Relaxed structures from a DFT study of a free-standing 1.14 nm thick (100) film of Rh (Fm-3m); 6 atomic layers, with 6.9 O atoms/nm² adsorbed in an ordered layer on the top face

They can include metastable forms, forms that only their symmetry keeps from distorting, and reference structures, such as a clean host or a free molecule. Many lattices were held, and may come from another functional.

A film (1 O and 12 Rh atoms), relaxed in PBEsol:
13
Lattice="2.6902 2.6902 0 -2.6902 2.6902 0 0 0 24.5" pbc="T T F"
Rh -1.335 1.349 7.641
Rh -1.335 4.039 7.641
Rh -2.682 2.693 9.436
Rh 0.008 2.693 9.429
Rh -1.341 1.345 11.317
Rh -1.341 4.036 11.317
Rh -0.001 2.689 13.207
Rh 0 5.38 13.193
Rh 1.34 1.342 15.092
Rh 1.34 4.034 15.092
Rh -0.006 2.687 16.903
Rh 2.681 2.688 16.908
O 2.629 2.695 18.637

A film (1 O and 12 Rh atoms), relaxed in PBEsol:
13
Lattice="2.6902 2.6902 0 -2.6902 2.6902 0 0 0 24.5" pbc="T T F"
Rh -1.338 3.983 7.656
Rh 1.347 3.983 7.657
Rh 0.005 2.637 9.449
Rh 0.005 5.33 9.449
Rh -1.34 3.985 11.337
Rh 1.352 3.984 11.336
Rh 0.008 2.644 13.223
Rh 0.008 5.326 13.224
Rh -1.306 3.984 15.098
Rh 1.329 3.984 15.098
Rh 0.019 2.679 16.966
Rh 0.019 5.288 16.966
O 0.073 1.293 18.227

A film (1 O and 12 Rh atoms), relaxed in PBEsol:
13
Lattice="2.6902 2.6902 0 -2.6902 2.6902 0 0 0 24.5" pbc="T T F"
Rh -1.344 1.346 7.597
Rh 1.346 1.346 7.583
Rh 0.001 0.001 9.386
Rh 0.001 2.691 9.386
Rh -1.344 1.346 11.268
Rh 1.346 1.346 11.265
Rh 0.001 0.001 13.159
Rh 0.001 2.691 13.159
Rh -1.344 1.346 14.988
Rh 1.346 1.346 15.044
Rh 0.001 0.001 16.906
Rh 0.001 2.691 16.906
O 1.346 1.346 17.894

A film (1 O and 12 Rh atoms), relaxed in r2SCAN:
13
Lattice="2.6902 2.6902 0 -2.6902 2.6902 0 0 0 24.5" pbc="T T F"
Rh -1.344 1.346 7.528
Rh 1.346 1.346 7.515
Rh 0.001 0.001 9.342
Rh 0.001 2.691 9.342
Rh -1.344 1.346 11.249
Rh 1.346 1.346 11.243
Rh 0.001 0.001 13.163
Rh 0.001 2.691 13.163
Rh -1.344 1.346 15.014
Rh 1.346 1.346 15.087
Rh 0.001 0.001 16.962
Rh 0.001 2.691 16.962
O 1.346 1.346 17.972

A film (1 O and 12 Rh atoms), relaxed in r2SCAN:
13
Lattice="2.6902 2.6902 0 -2.6902 2.6902 0 0 0 24.5" pbc="T T F"
Rh -1.254 1.331 7.57
Rh -1.247 4.021 7.57
Rh -2.596 2.678 9.389
Rh 0.095 2.674 9.389
Rh -1.248 1.331 11.297
Rh -1.253 4.021 11.297
Rh -2.596 2.671 13.209
Rh 0.095 2.681 13.209
Rh -1.277 1.331 15.106
Rh -1.224 4.021 15.106
Rh -2.596 2.634 17.002
Rh 0.095 2.718 17.002
O 0.095 1.331 18.273
